Relaxed structures: P4/mmm BaNb7O9(001) on 6H SiC(10-10)

5 cells of BaNb7O9(001) on 2 of SiC(10-10), with [110] along [1-210]; the film is strained by +3.7% and +1.8% in the plane and −1.5% along its normal. The learned potential PET-MAD placed the film on the substrate, for up to three pairs of terminations. DFT then relaxed up to 6 Å on each side of the interface, with the rest of the substrate held and the rest of the film rigid, and the same atoms of each slab alone.

The interface (5 Ba, 84 C, 35 Nb, 45 O and 84 Si atoms), relaxed in r2SCAN+rVV10:
253
Lattice="-6.1485 0 0 -3.0743 -15.0858 0 0 0 44.8" pbc="T T F"
Si -7.686 -14.983 7.348
Si -4.612 -14.983 7.348
C -7.684 -13.273 7.277
C -4.61 -13.273 7.277
Si -6.148 -12.534 7.919
Si -3.074 -12.534 7.919
C -6.148 -0.744 7.93
C -3.074 -0.744 7.93
Si -6.15 -2.596 8.028
Si -3.076 -2.596 8.028
C -6.151 -10.738 8.152
C -3.076 -10.738 8.152
Si -7.688 -9.983 8.766
Si -4.613 -9.983 8.766
C -4.612 -3.194 8.898
C -1.538 -3.194 8.898
C -7.689 -8.182 9.02
C -4.614 -8.182 9.02
Si -4.614 -5.052 9.04
Si -1.54 -5.052 9.04
Si -6.151 -7.586 9.737
Si -3.077 -7.586 9.737
Si -6.148 -15.056 9.812
Si -3.073 -15.056 9.812
C -6.147 -13.207 9.8
C -3.073 -13.207 9.8
C -6.151 -5.668 9.811
C -3.077 -5.668 9.811
Si -7.684 -12.552 10.657
Si -4.61 -12.552 10.657
C -7.685 -10.683 10.681
C -4.611 -10.683 10.681
Si -4.612 -2.52 10.697
Si -1.538 -2.52 10.697
C -4.611 -0.653 10.653
C -1.536 -0.653 10.653
Si -6.149 -10.056 11.54
Si -3.074 -10.056 11.54
C -6.149 -8.164 11.585
C -3.075 -8.164 11.585
Si -6.15 -5.039 11.605
Si -3.076 -5.039 11.605
C -6.149 -3.154 11.559
C -3.075 -3.154 11.559
Si -7.687 -7.566 12.446
Si -4.612 -7.566 12.446
Si -7.685 -15.067 12.456
Si -4.611 -15.067 12.456
C -7.685 -13.194 12.452
C -4.611 -13.194 12.452
C -4.613 -5.655 12.454
C -1.539 -5.655 12.454
Si -6.149 -12.566 13.338
Si -3.074 -12.566 13.338
C -6.148 -10.681 13.338
C -3.074 -10.681 13.338
Si -6.148 -2.512 13.338
Si -3.074 -2.512 13.338
C -6.148 -0.627 13.338
C -3.074 -0.627 13.338
Si -7.686 -10.055 14.225
Si -4.611 -10.055 14.225
C -7.686 -8.17 14.225
C -4.611 -8.17 14.225
Si -4.611 -5.024 14.225
Si -1.537 -5.024 14.225
C -4.611 -3.138 14.225
C -1.537 -3.138 14.225
Si -6.148 -15.082 15.113
Si -3.074 -15.082 15.113
C -6.149 -13.191 15.113
C -3.074 -13.191 15.113
Si -6.148 -7.539 15.113
Si -3.074 -7.539 15.113
C -6.148 -5.648 15.113
C -3.074 -5.648 15.113
Si -7.686 -12.566 16
Si -4.611 -12.566 16
C -7.686 -10.681 16
C -4.611 -10.681 16
Si -4.611 -2.512 16
Si -1.537 -2.512 16
C -4.611 -0.627 16
C -1.537 -0.627 16
Si -6.148 -10.055 16.888
Si -3.074 -10.055 16.888
C -6.148 -8.17 16.888
C -3.074 -8.17 16.888
Si -6.148 -5.024 16.888
Si -3.074 -5.024 16.888
C -6.148 -3.138 16.888
C -3.074 -3.138 16.888
Si -7.686 -15.082 17.775
Si -4.611 -15.082 17.775
C -7.686 -13.191 17.775
C -4.611 -13.191 17.775
Si -4.611 -7.539 17.775
Si -1.537 -7.539 17.775
C -4.611 -5.648 17.775
C -1.537 -5.648 17.775
Si -6.149 -12.566 18.663
Si -3.074 -12.566 18.663
C -6.148 -10.681 18.663
C -3.074 -10.681 18.663
Si -6.148 -2.512 18.663
Si -3.074 -2.512 18.663
C -6.148 -0.627 18.663
C -3.074 -0.627 18.663
Si -7.686 -10.055 19.55
Si -4.611 -10.055 19.55
C -7.686 -8.17 19.55
C -4.611 -8.17 19.55
Si -4.611 -5.024 19.55
Si -1.537 -5.024 19.55
C -4.611 -3.138 19.55
C -1.537 -3.138 19.55
C -3.084 -13.199 20.448
Si -6.149 -7.542 20.433
Si -3.07 -7.533 20.431
C -6.16 -5.661 20.4
C -3.061 -5.652 20.401
C -6.166 -13.196 20.456
Si -3.084 -0.014 20.468
Si -0.009 -0.017 20.465
Si -7.713 -12.58 21.34
Si -4.617 -12.579 21.317
C -7.683 -10.698 21.323
C -4.601 -10.688 21.329
Si -4.613 -2.497 21.351
Si -1.538 -2.494 21.351
C -4.624 -0.611 21.356
C -1.547 -0.614 21.355
Si -6.175 -5.016 22.146
Si -6.146 -10.069 22.191
Si -3.055 -10.055 22.201
C -6.15 -8.199 22.228
C -3.05 -8.18 22.216
Si -3.039 -5.007 22.151
C -6.146 -3.146 22.234
C -3.074 -3.133 22.243
C -4.604 -5.724 22.858
C -4.64 -13.205 23.113
Si -4.596 -7.598 23.086
Si -7.673 -7.514 23.105
C -1.532 -5.636 23.078
C -7.765 -13.203 23.201
Si -4.643 -0.028 23.225
Si -1.566 -0.035 23.22
Si -6.183 -12.535 23.766
C -6.143 -10.713 24.005
C -3.047 -10.653 23.963
C -6.178 -0.634 24.01
C -3.108 -0.614 24.02
Si -3.187 -12.537 24.119
Si -6.127 -2.458 24.052
Si -3.102 -2.446 24.073
Si -4.614 -5.075 24.508
Si -7.676 -10.023 24.824
Si -4.571 -10.178 24.93
C -7.654 -8.109 24.934
Si -1.525 -4.98 24.895
C -4.612 -3.206 24.894
C -1.533 -3.109 24.92
C -4.591 -8.241 24.956
C -3.169 -5.617 25.549
C -6.03 -5.594 25.56
Si -6.068 -7.373 25.696
Si -3.092 -7.4 25.704
Nb -4.519 -4.329 26.796
Nb -1.387 -2.208 26.796
Nb -4.429 -11.909 27.119
Nb -7.515 -14.73 27.316
O -2.878 -13.362 27.338
O -6.008 -13.326 27.262
O -3.004 -10.54 27.331
Nb -7.563 -9.33 27.274
O -6.19 -7.727 27.335
O -2.862 -7.745 27.331
O -6.006 -1.078 27.323
O -2.902 -1.08 27.296
O -5.971 -10.549 27.362
O -6.283 -3.675 27.506
O -2.755 -3.679 27.48
O -1.416 -5.794 29.246
Nb -6.06 -13.382 29.33
Nb -2.889 -13.369 29.348
Nb -6.017 -7.321 29.316
Nb -2.962 -7.32 29.312
O -4.473 -14.816 29.414
Nb -6.001 -10.375 29.391
Nb -2.951 -10.379 29.392
O -4.484 -8.841 29.368
Nb -6.018 -4.274 29.388
Nb -2.958 -4.265 29.374
Nb -5.94 -1.171 29.374
Nb -2.989 -1.167 29.365
O -7.546 -11.864 29.458
O -4.478 -2.681 29.458
Nb -4.479 -5.814 31.333
Nb -7.55 -14.832 31.424
Nb -7.554 -8.779 31.356
O -6.014 -7.296 31.429
O -2.95 -7.299 31.43
Nb -1.406 -2.78 31.43
O -6.01 -13.336 31.457
O -2.95 -13.335 31.474
Nb -4.481 -11.835 31.473
O -6.024 -10.314 31.479
O -2.937 -10.31 31.471
O -6.006 -4.305 31.465
O -2.955 -4.303 31.46
O -6.022 -1.251 31.469
O -2.932 -1.256 31.464
O -4.483 -14.842 33.512
O -7.557 -11.824 33.512
O -4.483 -8.807 33.512
O -1.409 -5.79 33.512
O -4.483 -2.773 33.512
Nb -6.021 -13.332 33.562
Nb -2.942 -13.333 33.562
Nb -6.016 -10.316 33.562
Nb -2.947 -10.315 33.562
Nb -6.021 -7.298 33.562
Nb -2.942 -7.299 33.562
Nb -6.016 -4.282 33.562
Nb -2.947 -4.281 33.562
Nb -6.021 -1.264 33.562
Nb -2.942 -1.265 33.562
Nb -7.555 -14.837 35.529
Nb -4.481 -11.82 35.529
Nb -7.555 -8.803 35.529
Nb -4.481 -5.786 35.529
Nb -1.407 -2.769 35.529
O -6.021 -13.331 35.653
O -2.942 -13.329 35.651
O -6.016 -10.312 35.651
O -2.947 -10.314 35.653
O -6.021 -7.297 35.653
O -2.942 -7.294 35.651
O -6.016 -4.277 35.651
O -2.947 -4.28 35.653
O -6.021 -1.262 35.653
O -2.942 -1.26 35.651
Ba -4.479 -14.835 37.377
Ba -7.553 -11.818 37.377
Ba -4.479 -8.801 37.377
Ba -1.404 -5.784 37.377
Ba -4.479 -2.767 37.377
O -7.565 -14.847 37.533
O -4.49 -11.83 37.533
O -7.565 -8.812 37.533
O -4.49 -5.795 37.533
O -1.416 -2.778 37.533

The strained slab of P4/mmm BaNb7O9(001) alone (5 Ba, 35 Nb and 45 O atoms), relaxed in r2SCAN+rVV10:
85
Lattice="-6.1485 0 0 -3.0743 -15.0858 0 0 0 24" pbc="T T F"
O -6.132 -13.492 6.929
O -3.058 -13.492 6.931
O -6.13 -10.473 6.931
O -3.059 -10.474 6.929
O -6.133 -7.459 6.929
O -3.057 -7.459 6.931
O -6.132 -4.443 6.93
O -3.057 -4.443 6.928
O -6.133 -1.423 6.93
O -3.057 -1.423 6.932
Nb -7.668 -14.999 7.041
Nb -4.594 -11.98 7.04
Nb -7.669 -8.964 7.042
Nb -4.594 -5.947 7.04
Nb -1.52 -2.931 7.042
Nb -6.133 -13.491 8.93
Nb -3.057 -13.492 8.933
Nb -6.13 -10.476 8.934
Nb -3.06 -10.475 8.931
Nb -6.133 -7.458 8.93
Nb -3.057 -7.459 8.934
Nb -6.129 -4.444 8.934
Nb -3.06 -4.443 8.931
Nb -6.131 -1.423 8.931
Nb -3.059 -1.423 8.934
O -4.595 -15 9.04
O -7.669 -11.982 9.044
O -4.595 -8.966 9.044
O -1.52 -5.95 9.043
O -4.595 -2.933 9.044
Nb -7.669 -15 11.073
O -6.131 -13.492 11.067
O -3.057 -13.491 11.068
Nb -4.595 -11.982 11.073
O -6.133 -10.475 11.069
O -3.056 -10.476 11.068
Nb -7.669 -8.965 11.076
O -6.13 -7.458 11.068
O -3.058 -7.457 11.069
Nb -4.595 -5.948 11.073
O -6.132 -4.44 11.068
O -3.056 -4.441 11.068
Nb -1.521 -2.932 11.076
O -6.13 -1.424 11.067
O -3.059 -1.423 11.068
O -4.596 -15 13.107
O -7.67 -11.983 13.107
O -4.596 -8.966 13.107
O -1.522 -5.949 13.107
O -4.596 -2.932 13.107
Nb -6.134 -13.491 13.157
Nb -3.055 -13.492 13.157
Nb -6.129 -10.475 13.157
Nb -3.06 -10.474 13.157
Nb -6.134 -7.457 13.157
Nb -3.055 -7.458 13.157
Nb -6.129 -4.441 13.157
Nb -3.06 -4.44 13.157
Nb -6.134 -1.422 13.157
Nb -3.055 -1.423 13.157
Nb -7.668 -14.996 15.123
Nb -4.594 -11.979 15.123
Nb -7.668 -8.962 15.123
Nb -4.594 -5.945 15.123
Nb -1.52 -2.928 15.123
O -6.135 -13.49 15.247
O -3.055 -13.487 15.246
O -6.129 -10.47 15.246
O -3.06 -10.473 15.247
O -6.135 -7.455 15.247
O -3.055 -7.453 15.246
O -6.129 -4.436 15.246
O -3.06 -4.438 15.247
O -6.135 -1.421 15.247
O -3.055 -1.419 15.246
Ba -4.592 -14.994 16.971
Ba -7.666 -11.977 16.971
Ba -4.592 -8.96 16.971
Ba -1.517 -5.942 16.971
Ba -4.592 -2.925 16.971
O -7.678 -15.005 17.127
O -4.603 -11.988 17.127
O -7.678 -8.971 17.127
O -4.603 -5.954 17.127
O -1.529 -2.937 17.127

The interface (5 Ba, 84 C, 35 Nb, 45 O and 84 Si atoms), relaxed in r2SCAN+rVV10:
253
Lattice="-6.1485 0 0 -3.0743 -15.0858 0 0 0 44.8" pbc="T T F"
Si -6.157 -2.299 7.05
Si -3.083 -2.299 7.05
C -4.618 -3.287 7.625
C -1.543 -3.287 7.625
Si -4.619 -5.105 7.871
Si -1.544 -5.105 7.871
C -6.155 -5.978 8.343
C -3.081 -5.978 8.343
C -7.687 -9.13 8.372
C -4.613 -9.13 8.372
Si -6.147 -15.07 8.578
Si -3.073 -15.07 8.578
C -6.15 -13.272 8.577
C -3.076 -13.272 8.577
Si -6.151 -8.078 8.6
Si -3.077 -8.078 8.6
Si -7.688 -12.504 9.182
Si -4.613 -12.504 9.182
C -7.687 -10.386 9.293
C -4.613 -10.386 9.293
C -4.61 -0.69 9.405
C -1.536 -0.69 9.405
Si -4.612 -2.561 9.464
Si -1.537 -2.561 9.464
Si -6.149 -5.09 10.341
Si -3.075 -5.09 10.341
C -6.148 -3.205 10.305
C -3.074 -3.205 10.305
Si -6.15 -10.034 10.38
Si -3.075 -10.034 10.38
C -6.148 -8.171 10.457
C -3.074 -8.171 10.457
C -7.685 -13.123 11.133
C -4.611 -13.123 11.133
Si -7.685 -15.025 11.177
Si -4.61 -15.025 11.177
C -4.612 -5.673 11.193
C -1.537 -5.673 11.193
Si -7.686 -7.56 11.253
Si -4.612 -7.56 11.253
Si -6.149 -12.573 12.059
Si -3.074 -12.573 12.059
C -6.149 -10.698 12.113
C -3.074 -10.698 12.113
Si -6.149 -2.501 12.105
Si -3.075 -2.501 12.105
C -6.148 -0.611 12.068
C -3.073 -0.611 12.068
Si -7.686 -10.055 12.988
Si -4.611 -10.055 12.988
C -7.686 -8.17 12.988
C -4.611 -8.17 12.988
Si -4.611 -5.024 12.988
Si -1.537 -5.024 12.988
C -4.611 -3.138 12.988
C -1.537 -3.138 12.988
Si -6.148 -15.082 13.875
Si -3.074 -15.082 13.875
C -6.149 -13.191 13.875
C -3.074 -13.191 13.875
Si -6.148 -7.539 13.875
Si -3.074 -7.539 13.875
C -6.148 -5.648 13.875
C -3.074 -5.648 13.875
Si -7.686 -12.566 14.763
Si -4.611 -12.566 14.763
C -7.686 -10.681 14.763
C -4.611 -10.681 14.763
Si -4.611 -2.512 14.763
Si -1.537 -2.512 14.763
C -4.611 -0.627 14.763
C -1.537 -0.627 14.763
Si -6.148 -10.055 15.65
Si -3.074 -10.055 15.65
C -6.148 -8.17 15.65
C -3.074 -8.17 15.65
Si -6.148 -5.024 15.65
Si -3.074 -5.024 15.65
C -6.148 -3.138 15.65
C -3.074 -3.138 15.65
Si -7.686 -15.082 16.538
Si -4.611 -15.082 16.538
C -7.686 -13.191 16.538
C -4.611 -13.191 16.538
Si -4.611 -7.539 16.538
Si -1.537 -7.539 16.538
C -4.611 -5.648 16.538
C -1.537 -5.648 16.538
Si -6.149 -12.566 17.425
Si -3.074 -12.566 17.425
C -6.148 -10.681 17.425
C -3.074 -10.681 17.425
Si -6.148 -2.512 17.425
Si -3.074 -2.512 17.425
C -6.148 -0.627 17.425
C -3.074 -0.627 17.425
Si -7.686 -10.055 18.313
Si -4.611 -10.055 18.313
C -7.686 -8.17 18.313
C -4.611 -8.17 18.313
Si -4.611 -5.024 18.313
Si -1.537 -5.024 18.313
C -4.611 -3.138 18.313
C -1.537 -3.138 18.313
Si -6.148 -15.082 19.2
Si -3.074 -15.082 19.2
C -6.149 -13.191 19.2
C -3.074 -13.191 19.2
Si -6.148 -7.539 19.2
Si -3.074 -7.539 19.2
C -6.148 -5.648 19.2
C -3.074 -5.648 19.2
Si -7.686 -12.566 20.087
Si -4.611 -12.566 20.087
C -7.686 -10.681 20.087
C -4.611 -10.681 20.087
Si -4.611 -2.512 20.087
Si -1.537 -2.512 20.087
C -4.611 -0.627 20.087
C -1.537 -0.627 20.087
Si -6.146 -10.037 20.941
Si -3.077 -10.037 20.94
C -6.138 -8.151 20.975
C -3.084 -8.151 20.975
Si -6.138 -5.003 21.041
Si -3.087 -5.003 21.041
C -6.139 -3.131 20.991
C -3.084 -3.131 20.991
C -7.686 -13.224 21.825
C -4.611 -13.207 21.846
Si -1.537 -7.506 21.841
Si -4.611 -7.458 21.874
C -1.538 -5.649 21.904
Si -4.611 -0.039 21.858
Si -1.538 -0.016 21.851
C -4.612 -5.559 22.043
Si -6.163 -12.621 22.705
Si -3.06 -12.62 22.705
C -6.156 -10.716 22.691
C -3.066 -10.716 22.69
C -6.171 -0.65 22.705
C -3.053 -0.652 22.705
Si -6.176 -2.528 22.822
Si -3.048 -2.53 22.823
Si -7.686 -10.055 23.514
Si -4.611 -10.086 23.515
C -7.685 -8.184 23.603
C -4.612 -8.181 23.584
C -1.537 -3.22 23.608
Si -1.538 -5.042 23.748
C -4.613 -2.836 23.883
Si -4.61 -4.879 24.113
C -6.206 -13.293 24.463
C -3.015 -13.293 24.462
Si -6.138 -7.582 24.525
Si -3.085 -7.582 24.524
Si -6.102 -0.238 24.512
Si -3.119 -0.238 24.512
C -6.238 -5.695 24.793
C -2.985 -5.697 24.793
C -4.61 -1.483 25.042
Si -7.685 -12.545 25.223
Si -4.611 -12.716 25.296
C -4.612 -10.738 25.3
C -7.685 -10.584 25.34
C -1.536 -0.341 25.447
Si -6.082 -9.727 25.863
Si -3.141 -9.73 25.863
Nb -1.532 -5.162 26.727
Nb -4.61 -14.473 27.199
Nb -4.608 -2.109 27.316
O -6.217 -3.742 27.361
O -3.006 -3.737 27.365
Nb -7.683 -11.591 27.541
O -6.158 -9.755 27.537
O -3.066 -9.753 27.537
Nb -4.607 -7.94 27.541
O -6.218 -6.673 27.52
O -2.993 -6.672 27.52
O -6.111 -12.886 27.63
O -3.111 -12.886 27.629
O -6.026 -0.646 27.554
O -3.192 -0.646 27.555
Nb -6.11 -3.693 29.366
Nb -3.11 -3.693 29.368
Nb -6.117 -6.734 29.526
Nb -3.108 -6.732 29.523
O -4.61 -5.202 29.516
O -1.535 -2.239 29.499
Nb -6.079 -0.801 29.533
Nb -3.139 -0.801 29.534
Nb -6.194 -12.775 29.609
Nb -3.026 -12.776 29.608
O -4.61 -11.256 29.6
Nb -6.087 -9.711 29.574
Nb -3.131 -9.71 29.575
O -7.684 -8.239 29.571
O -7.684 -14.325 29.662
Nb -4.61 -14.316 31.649
Nb -7.685 -11.277 31.612
O -6.152 -9.738 31.648
O -3.068 -9.738 31.648
Nb -4.609 -8.209 31.584
O -3.075 -6.722 31.65
Nb -1.536 -5.186 31.628
O -6.142 -3.723 31.6
O -3.077 -3.724 31.601
Nb -4.61 -2.26 31.558
O -6.136 -12.778 31.689
O -3.085 -12.777 31.688
O -6.145 -6.719 31.651
O -6.147 -0.73 31.655
O -3.072 -0.731 31.656
O -7.685 -14.278 33.696
Nb -6.144 -12.77 33.746
Nb -3.075 -12.769 33.746
O -4.611 -11.261 33.696
Nb -6.149 -9.752 33.746
Nb -3.07 -9.753 33.746
O -7.685 -8.244 33.696
Nb -6.144 -6.736 33.746
Nb -3.075 -6.735 33.746
O -4.611 -5.227 33.696
Nb -6.149 -3.718 33.746
Nb -3.07 -3.719 33.746
O -1.537 -2.21 33.696
Nb -6.144 -0.701 33.746
Nb -3.075 -0.701 33.746
Nb -4.609 -14.274 35.713
Nb -7.683 -11.257 35.713
Nb -4.609 -8.24 35.713
Nb -1.535 -5.223 35.713
Nb -4.609 -2.206 35.713
O -6.144 -12.765 35.835
O -3.075 -12.768 35.836
O -6.15 -9.751 35.836
O -3.07 -9.748 35.835
O -6.144 -6.731 35.835
O -3.075 -6.734 35.836
O -6.15 -3.716 35.836
O -3.07 -3.714 35.835
O -6.144 -0.697 35.835
O -3.075 -0.699 35.836
Ba -7.681 -14.272 37.56
Ba -4.607 -11.255 37.56
Ba -7.681 -8.238 37.56
Ba -4.607 -5.221 37.56
Ba -1.533 -2.203 37.56
O -4.619 -14.284 37.717
O -7.693 -11.266 37.717
O -4.619 -8.249 37.717
O -1.544 -5.232 37.717
O -4.619 -2.215 37.717

The interface (5 Ba, 84 C, 35 Nb, 45 O and 84 Si atoms), relaxed in r2SCAN+rVV10:
253
Lattice="-6.1485 0 0 -3.0743 -15.0858 0 0 0 43.2" pbc="T T F"
Si -7.685 -10.041 6.589
Si -4.61 -10.041 6.589
C -4.612 -3.165 6.612
C -1.537 -3.165 6.612
C -7.689 -8.257 6.729
C -4.615 -8.257 6.729
Si -4.616 -4.886 6.858
Si -1.542 -4.886 6.858
Si -6.152 -7.607 7.411
Si -3.078 -7.607 7.411
C -6.153 -5.708 7.445
C -3.079 -5.708 7.445
C -6.148 -13.239 7.624
C -3.074 -13.239 7.624
Si -6.15 -14.954 7.749
Si -3.076 -14.954 7.749
Si -7.685 -12.57 8.323
Si -4.611 -12.57 8.323
Si -4.612 -2.55 8.321
Si -1.538 -2.55 8.321
C -7.684 -10.707 8.392
C -4.61 -10.707 8.392
C -4.612 -0.673 8.351
C -1.538 -0.673 8.351
Si -6.147 -10.055 9.257
Si -3.073 -10.055 9.257
C -6.15 -8.174 9.268
C -3.076 -8.174 9.268
Si -6.15 -5.021 9.284
Si -3.076 -5.021 9.284
C -6.149 -3.142 9.261
C -3.075 -3.142 9.261
Si -7.688 -7.559 10.139
Si -4.613 -7.559 10.139
C -4.612 -5.658 10.142
C -1.538 -5.658 10.142
Si -7.686 -15.053 10.181
Si -4.612 -15.053 10.181
C -7.686 -13.183 10.171
C -4.612 -13.183 10.171
Si -6.149 -12.563 11.034
Si -3.075 -12.563 11.034
C -6.148 -10.677 11.041
C -3.074 -10.677 11.041
Si -6.149 -2.519 11.032
Si -3.075 -2.519 11.032
C -6.149 -0.635 11.031
C -3.075 -0.635 11.031
Si -7.686 -10.055 11.924
Si -4.611 -10.055 11.924
C -7.686 -8.17 11.924
C -4.611 -8.17 11.924
Si -4.611 -5.024 11.924
Si -1.537 -5.024 11.924
C -4.611 -3.138 11.924
C -1.537 -3.138 11.924
Si -6.148 -15.082 12.811
Si -3.074 -15.082 12.811
C -6.149 -13.191 12.811
C -3.074 -13.191 12.811
Si -6.148 -7.539 12.811
Si -3.074 -7.539 12.811
C -6.148 -5.648 12.811
C -3.074 -5.648 12.811
Si -7.686 -12.566 13.699
Si -4.611 -12.566 13.699
C -7.686 -10.681 13.699
C -4.611 -10.681 13.699
Si -4.611 -2.512 13.699
Si -1.537 -2.512 13.699
C -4.611 -0.627 13.699
C -1.537 -0.627 13.699
Si -6.148 -10.055 14.586
Si -3.074 -10.055 14.586
C -6.148 -8.17 14.586
C -3.074 -8.17 14.586
Si -6.148 -5.024 14.586
Si -3.074 -5.024 14.586
C -6.148 -3.138 14.586
C -3.074 -3.138 14.586
Si -7.686 -15.082 15.474
Si -4.611 -15.082 15.474
C -7.686 -13.191 15.474
C -4.611 -13.191 15.474
Si -4.611 -7.539 15.474
Si -1.537 -7.539 15.474
C -4.611 -5.648 15.474
C -1.537 -5.648 15.474
Si -6.149 -12.566 16.361
Si -3.074 -12.566 16.361
C -6.148 -10.681 16.361
C -3.074 -10.681 16.361
Si -6.148 -2.512 16.361
Si -3.074 -2.512 16.361
C -6.148 -0.627 16.361
C -3.074 -0.627 16.361
Si -7.686 -10.055 17.249
Si -4.611 -10.055 17.249
C -7.686 -8.17 17.249
C -4.611 -8.17 17.249
Si -4.611 -5.024 17.249
Si -1.537 -5.024 17.249
C -4.611 -3.138 17.249
C -1.537 -3.138 17.249
Si -6.148 -15.082 18.136
Si -3.074 -15.082 18.136
C -6.149 -13.191 18.136
C -3.074 -13.191 18.136
Si -6.148 -7.539 18.136
Si -3.074 -7.539 18.136
C -6.148 -5.648 18.136
C -3.074 -5.648 18.136
Si -7.686 -12.566 19.023
Si -4.611 -12.566 19.023
C -7.686 -10.681 19.023
C -4.611 -10.681 19.023
Si -4.611 -2.512 19.023
Si -1.537 -2.512 19.023
C -4.611 -0.627 19.023
C -1.537 -0.627 19.023
Si -6.149 -10.048 19.942
Si -3.074 -10.044 19.87
C -6.148 -8.167 19.946
C -3.074 -8.161 19.931
Si -6.148 -5.024 19.941
Si -3.074 -5.027 19.927
C -6.148 -3.143 19.911
C -3.074 -3.143 19.887
C -7.677 -13.185 20.812
C -4.62 -13.185 20.812
Si -4.614 -7.511 20.824
Si -1.533 -7.511 20.824
C -4.602 -5.635 20.844
C -1.546 -5.635 20.843
Si -4.629 -0.002 20.777
Si -1.52 -0.002 20.777
C -3.074 -10.683 21.587
Si -3.074 -2.519 21.642
C -3.074 -0.618 21.579
Si -3.074 -12.582 21.681
Si -6.149 -12.529 21.708
Si -6.148 -2.529 21.69
C -6.148 -0.658 21.68
C -6.148 -10.653 21.794
C -4.592 -3.139 22.548
C -1.556 -3.14 22.547
Si -7.771 -10.051 22.6
Si -4.526 -10.051 22.6
C -7.693 -8.182 22.663
C -4.604 -8.182 22.663
Si -4.609 -5.013 22.697
Si -1.54 -5.013 22.697
Si -6.148 -15.025 23.286
Si -3.074 -7.379 23.251
C -3.074 -13.354 23.426
C -6.149 -5.702 23.389
C -6.149 -13.102 23.539
Si -6.148 -0.087 23.498
Si -6.148 -7.504 23.584
C -3.075 -5.644 23.588
C -3.794 -10.918 24.121
C -2.354 -10.917 24.121
C -4.51 -0.55 24.24
C -1.638 -0.551 24.239
Si -7.774 -12.658 24.35
Si -4.523 -12.658 24.35
Si -4.375 -2.427 24.274
Si -1.773 -2.428 24.273
O -7.784 -12.909 26.03
O -4.515 -12.91 26.03
Nb -3.073 -0.264 25.951
Nb -3.073 -11.173 26.291
O -4.576 -7.115 26.336
O -1.573 -7.115 26.336
Nb -3.074 -5.684 26.34
Nb -6.148 -2.904 26.267
O -7.618 -9.907 26.412
O -4.678 -9.908 26.414
Nb -6.149 -8.428 26.358
O -4.613 -4.296 26.397
O -1.537 -4.295 26.397
O -4.598 -1.447 26.558
O -1.547 -1.447 26.557
Nb -7.687 -13.146 28.169
Nb -4.611 -13.147 28.167
O -3.074 -14.646 28.279
O -6.148 -11.658 28.306
Nb -7.7 -10.127 28.409
Nb -4.594 -10.126 28.409
Nb -4.613 -7.104 28.384
Nb -1.538 -7.104 28.385
Nb -4.556 -4.169 28.403
Nb -1.595 -4.168 28.403
O -3.074 -8.601 28.508
O -6.149 -5.627 28.506
O -3.074 -2.643 28.54
Nb -4.619 -1.092 28.461
Nb -1.528 -1.092 28.461
Nb -6.148 -14.61 30.394
O -7.686 -13.161 30.381
O -4.612 -13.161 30.381
Nb -3.076 -11.704 30.39
O -7.676 -10.175 30.497
O -4.621 -10.175 30.497
Nb -6.148 -8.638 30.488
O -4.606 -7.131 30.501
O -1.544 -7.132 30.501
Nb -3.075 -5.619 30.489
O -4.627 -4.119 30.51
O -1.521 -4.119 30.51
Nb -6.149 -2.601 30.47
O -4.604 -1.076 30.532
O -1.546 -1.075 30.532
O -3.076 -14.676 32.535
O -6.15 -11.659 32.535
O -3.076 -8.642 32.535
O -6.15 -5.625 32.535
O -3.076 -2.607 32.535
Nb -7.683 -13.168 32.585
Nb -4.614 -13.167 32.585
Nb -4.609 -10.151 32.585
Nb -7.688 -10.15 32.585
Nb -4.614 -7.133 32.585
Nb -1.535 -7.133 32.585
Nb -4.609 -4.116 32.585
Nb -1.54 -4.115 32.585
Nb -4.614 -1.098 32.585
Nb -1.535 -1.099 32.585
Nb -6.148 -14.672 34.552
Nb -3.074 -11.655 34.552
Nb -6.148 -8.638 34.552
Nb -3.074 -5.62 34.552
Nb -6.148 -2.603 34.552
O -7.683 -13.163 34.674
O -4.614 -13.166 34.675
O -7.689 -10.148 34.675
O -4.609 -10.146 34.674
O -4.614 -7.131 34.675
O -1.535 -7.129 34.674
O -4.609 -4.112 34.674
O -1.54 -4.114 34.675
O -4.614 -1.097 34.675
O -1.535 -1.095 34.674
Ba -3.072 -14.67 36.399
Ba -6.146 -11.653 36.399
Ba -3.072 -8.635 36.399
Ba -6.146 -5.618 36.399
Ba -3.072 -2.601 36.399
O -6.157 -14.681 36.556
O -3.083 -11.664 36.556
O -6.157 -8.647 36.556
O -3.083 -5.63 36.556
O -6.157 -2.613 36.556
